Relaxed structures: GaSb/In0.3125Al0.6875As on In0.75Al0.25As(110)

Each layer is strained to the substrate's lattice, and an alloy is one quasirandom cell.

Bulk GaSb, strained in its (110) plane (GaSb), relaxed in r2SCAN+rVV10:
{"group": "Imm2", "cell": {"a": 4.229, "b": 4.374, "c": 5.981}, "sites": [["Ga", "2b", 0, 0.5, 0.0027], ["Sb", "2a", 0, 0, 0.2473]]}

Bulk In0.3125Al0.6875As, strained in its (110) plane (11 Al, 16 As and 5 In atoms), relaxed in r2SCAN+rVV10:
32
Lattice="8.4584 0 0 0 11.962 0 0 0 8.0435" pbc="T T T"
As 2.11 10.395 0.915
As 6.329 4.51 0.992
Al 4.256 5.961 0.999
Al 8.427 5.969 0.999
As 6.343 10.281 1.018
In 4.263 11.933 1.016
In 8.421 11.937 1.018
As 2.123 4.618 1.094
As 0.005 1.699 3.018
Al 2.129 3.065 3.031
Al 6.333 3.05 3.031
As 4.341 7.379 3.018
As 8.347 7.402 3.029
In 2.13 8.864 3.038
Al 6.327 8.872 3.035
As 4.23 1.609 3.108
As 2.117 4.637 4.938
As 6.341 4.529 5.042
Al 4.257 5.962 5.032
Al 8.429 5.964 5.032
As 6.241 10.377 5.013
In 8.427 11.933 5.016
Al 4.262 11.956 5.02
As 2.218 10.489 5.116
As 4.346 1.533 6.947
As 8.347 1.622 7.039
In 2.134 3.033 7.026
Al 6.329 3.042 7.025
As 4.227 7.449 7.035
As 0.001 7.471 7.022
Al 2.132 8.896 7.015
Al 6.327 8.879 7.018

A superlattice of the two layers (22 Al, 32 As, 32 Ga, 10 In and 32 Sb atoms), relaxed in r2SCAN:
128
Lattice="8.4584 0 0 0 11.962 0 0 0 33.5839" pbc="T T T"
Ga 4.251 0.055 1.023
Ga 4.248 6.117 1.031
Ga 8.438 6.117 0.993
Ga 8.435 0.06 1.073
Sb 6.336 4.531 1.056
Sb 6.345 10.436 1.055
Sb 2.113 10.482 1.056
Sb 2.118 4.606 1.163
Sb 4.233 1.541 3.218
Sb 8.455 7.531 3.236
Sb 8.455 1.541 3.257
Ga 2.114 3.079 3.301
Ga 6.345 3.089 3.263
Sb 4.233 7.545 3.254
Ga 2.11 9.072 3.277
Ga 6.348 9.067 3.298
Ga 4.227 0.098 5.428
Ga 0.002 6.064 5.429
Ga 4.227 6.066 5.436
Ga 0.002 0.099 5.456
Sb 2.116 4.533 5.487
Sb 6.342 4.539 5.457
Sb 2.113 10.528 5.464
Sb 6.345 10.535 5.474
Sb 0 1.562 7.638
Sb 4.229 1.556 7.625
Sb 0 7.527 7.626
Sb 4.229 7.527 7.631
Ga 2.115 9.056 7.647
Ga 2.116 3.084 7.679
Ga 6.342 3.086 7.652
Ga 6.344 9.057 7.656
Ga 4.232 0.086 9.806
Ga 8.456 0.086 9.807
Sb 6.343 4.541 9.848
Ga 4.231 6.074 9.828
Ga 8.457 6.073 9.827
Sb 2.114 10.526 9.83
Sb 6.344 10.519 9.848
Sb 2.116 4.546 9.865
Sb 4.231 1.537 12
Sb 8.457 1.541 11.991
Ga 2.116 3.068 12.05
Ga 6.343 3.072 12.04
Sb 0.001 7.549 12.011
Sb 4.229 7.55 12.009
Ga 2.115 9.076 12.027
Ga 6.344 9.074 12.058
Ga 0 0.083 14.171
Ga 4.229 0.082 14.189
Sb 2.116 4.554 14.225
Sb 6.342 4.562 14.216
Ga 0.002 6.083 14.19
Ga 4.227 6.086 14.186
Sb 2.113 10.502 14.242
Sb 6.345 10.503 14.282
Sb 4.233 1.603 16.332
Sb 8.455 1.607 16.302
Ga 6.344 3.14 16.441
Sb 0 7.443 16.443
Sb 4.229 7.452 16.432
Ga 2.112 9.004 16.429
Ga 2.115 3.142 16.458
Ga 6.346 9.002 16.479
As 2.113 10.375 18.449
As 6.338 4.443 18.546
As 2.12 4.477 18.544
In 8.434 11.893 18.519
Al 4.247 5.829 18.563
Al 8.439 5.833 18.59
As 6.343 10.289 18.573
In 4.25 11.892 18.562
As 0.002 1.633 20.534
Al 2.129 2.974 20.527
As 4.337 7.302 20.535
In 2.132 8.785 20.527
Al 6.325 8.795 20.531
Al 6.331 2.965 20.56
As 8.352 7.333 20.557
As 4.23 1.548 20.656
As 2.116 4.572 22.421
As 6.24 10.298 22.514
Al 4.263 11.877 22.545
In 8.427 11.852 22.522
As 6.342 4.464 22.554
Al 4.257 5.893 22.552
Al 8.43 5.897 22.556
As 2.22 10.412 22.613
As 4.346 1.459 24.469
As 8.346 1.545 24.549
In 2.133 2.958 24.511
Al 6.33 2.969 24.531
As 0.003 7.405 24.538
As 4.226 7.381 24.549
Al 2.132 8.828 24.52
Al 6.327 8.807 24.518
As 6.331 4.441 26.535
Al 4.254 5.886 26.548
Al 8.429 5.895 26.546
As 2.11 10.328 26.464
As 2.123 4.544 26.627
As 6.344 10.215 26.553
In 4.261 11.866 26.588
In 8.422 11.873 26.591
As 0.004 1.637 28.601
Al 2.127 3.005 28.574
Al 6.334 2.987 28.572
As 4.341 7.296 28.57
As 8.345 7.32 28.575
In 2.128 8.782 28.577
Al 6.326 8.791 28.556
As 4.229 1.555 28.677
As 2.116 4.558 30.493
As 6.24 10.33 30.497
As 6.343 4.444 30.59
Al 4.258 5.879 30.589
Al 8.43 5.884 30.582
As 2.218 10.438 30.633
Al 4.261 11.882 30.574
In 8.427 11.864 30.604
As 4.337 1.404 32.548
In 2.139 2.902 32.547
Al 6.326 2.898 32.531
As 4.229 7.45 32.527
As 0.001 7.483 32.497
Al 6.325 8.845 32.481
Al 2.135 8.854 32.52
As 8.358 1.499 32.68
